Relaxed crystal structures

La2CuMnO6 (P-1), relaxed in r2SCAN+U:
{"group": "P-1", "cell": {"a": 5.568, "b": 5.584, "c": 7.618, "alpha": 89.62, "beta": 89.67, "gamma": 86.53}, "sites": [["La", "2i", 0.0266, 0.4939, 0.2499], ["La", "2i", 0.4673, 0.9968, 0.75], ["Cu", "1a", 0, 0, 0], ["Cu", "1h", 0.5, 0.5, 0.5], ["Mn", "1b", 0, 0, 0.5], ["Mn", "1e", 0.5, 0.5, 0], ["O", "2i", 0.0113, 0.0725, 0.7456], ["O", "2i", 0.218, 0.727, 0.5397], ["O", "2i", 0.2221, 0.714, 0.9605], ["O", "2i", 0.2578, 0.2003, 0.4622], ["O", "2i", 0.2991, 0.2429, 0.0359], ["O", "2i", 0.4852, 0.5719, 0.2456]]}

SrLaCuMnO6 (R3), relaxed in r2SCAN+U:
{"group": "R3", "cell": {"a": 5.464, "c": 13.197}, "sites": [["Cu", "3a", 0, 0, 0], ["Mn", "3a", 0, 0, 0.5003], ["La", "3a", 0, 0, 0.2504], ["Sr", "3a", 0, 0, 0.7505], ["O", "9b", 0.5479, 0.9924, 0.2491], ["O", "9b", 0.4674, 0.0077, 0.7517]]}

Cu2MgMn3O8 (P4332), relaxed in r2SCAN+U:
{"group": "P4_332", "cell": {"a": 8.298}, "sites": [["Cu", "8c", 0.0068, 0.0068, 0.0068], ["Mg", "4b", 0.625, 0.625, 0.625], ["Mn", "12d", 0.125, 0.3805, 0.8695], ["O", "8c", 0.3848, 0.3848, 0.3848], ["O", "24e", 0.1519, 0.8559, 0.1268]]}

CuMn3CrO8 (R3m), relaxed in r2SCAN+U:
{"group": "R3m", "cell": {"a": 5.784, "c": 14.418}, "sites": [["Cr", "3a", 0, 0, 0], ["Mn", "9b", 0.8313, 0.1687, 0.1686], ["Cu", "3a", 0, 0, 0.3757], ["O", "3a", 0, 0, 0.2374], ["O", "3a", 0, 0, 0.7671], ["O", "9b", 0.1482, 0.8518, 0.0925], ["O", "9b", 0.8529, 0.1471, 0.9092]]}

AgCuMn2Cr2O8 (Imm2), relaxed in r2SCAN+U:
{"group": "Imm2", "cell": {"a": 6.063, "b": 5.934, "c": 8.433}, "sites": [["Cu", "2a", 0, 0, 0.375], ["Ag", "2b", 0, 0.5, 0.6183], ["Mn", "4d", 0, 0.2504, 0.0001], ["Cr", "4c", 0.2494, 0, 0.7503], ["O", "4d", 0, 0.2785, 0.2303], ["O", "4c", 0.285, 0, 0.5115], ["O", "4d", 0, 0.213, 0.7751], ["O", "4c", 0.2034, 0, 0.9841]]}

LiCu3Mn5O12 (I212121), relaxed in r2SCAN+U:
{"group": "I2_12_12_1", "cell": {"a": 17.45, "b": 5.852, "c": 8.256}, "sites": [["Li", "4a", 0.3317, 0, 0.25], ["Mn", "4a", 0.001, 0, 0.25], ["Mn", "4a", 0.6674, 0, 0.25], ["Mn", "4b", 0.25, 0.2537, 0], ["Mn", "8d", 0.0854, 0.2515, -0.0049], ["Cu", "4c", 0, 0.25, 0.6315], ["Cu", "8d", 0.33, 0.2374, 0.6277], ["O", "8d", 0.002, 0.9717, 0.4848], ["O", "8d", 0.3327, 0.9535, 0.5022], ["O", "8d", 0.6654, 0.9805, 0.4852], ["O", "8d", 0.0732, 0.2535, 0.2374], ["O", "8d", 0.258, 0.2698, 0.2284], ["O", "8d", 0.4093, 0.2664, 0.2277]]}

LiCu3Mn5O12 (I212121), relaxed in HSE06:
{"group": "I2_12_12_1", "cell": {"a": 17.358, "b": 5.845, "c": 8.238}, "sites": [["Li", "4a", 0.3315, 0, 0.25], ["Mn", "4a", 0.0013, 0, 0.25], ["Mn", "4a", 0.667, 0, 0.25], ["Mn", "4b", 0.25, 0.258, 0], ["Mn", "8d", 0.0856, 0.2538, -0.0043], ["Cu", "4c", 0, 0.25, 0.6306], ["Cu", "8d", 0.3292, 0.2332, 0.6271], ["O", "8d", 0.0027, 0.9697, 0.4822], ["O", "8d", 0.3326, 0.9466, 0.5037], ["O", "8d", 0.6648, 0.9809, 0.484], ["O", "8d", 0.072, 0.2547, 0.2383], ["O", "8d", 0.2588, 0.273, 0.2267], ["O", "8d", 0.4096, 0.2681, 0.2242]]}

LiCu3Mn5O12 (I212121), relaxed in r2SCAN+U:
{"group": "I2_12_12_1", "cell": {"a": 17.282, "b": 5.778, "c": 8.572}, "sites": [["Cu", "4a", 0.3334, 0, 0.25], ["Mn", "4a", 0.0016, 0, 0.25], ["Mn", "4a", 0.6654, 0, 0.25], ["Mn", "4b", 0.25, 0.2594, 0], ["Mn", "8d", 0.0822, 0.2545, -0.007], ["Li", "4c", 0, 0.25, 0.638], ["Cu", "8d", 0.3324, 0.2407, 0.6327], ["O", "8d", 0.0027, 0.9688, 0.5056], ["O", "8d", 0.3327, 0.9513, 0.5096], ["O", "8d", 0.6646, 0.9889, 0.4799], ["O", "8d", 0.0746, 0.2567, 0.2214], ["O", "8d", 0.2586, 0.2642, 0.2245], ["O", "8d", 0.4086, 0.2581, 0.227]]}

LiCu3Mn5O12 (P2/m), relaxed in r2SCAN+U:
{"group": "P2/m", "cell": {"a": 5.154, "b": 8.585, "c": 5.674, "beta": 116.6}, "sites": [["Mn", "1a", 0, 0, 0], ["Mn", "2i", 0, 0.3398, 0], ["Li", "1e", 0.5, 0.5, 0], ["Mn", "2j", 0.5, 0.1736, 0], ["Cu", "1f", 0, 0.5, 0.5], ["Cu", "2k", 0, 0.1656, 0.5], ["O", "2m", 0.22, 0, 0.7535], ["O", "4o", 0.1816, 0.3308, 0.7649], ["O", "2n", 0.7541, 0.5, 0.8139], ["O", "4o", 0.7353, 0.1699, 0.8233]]}
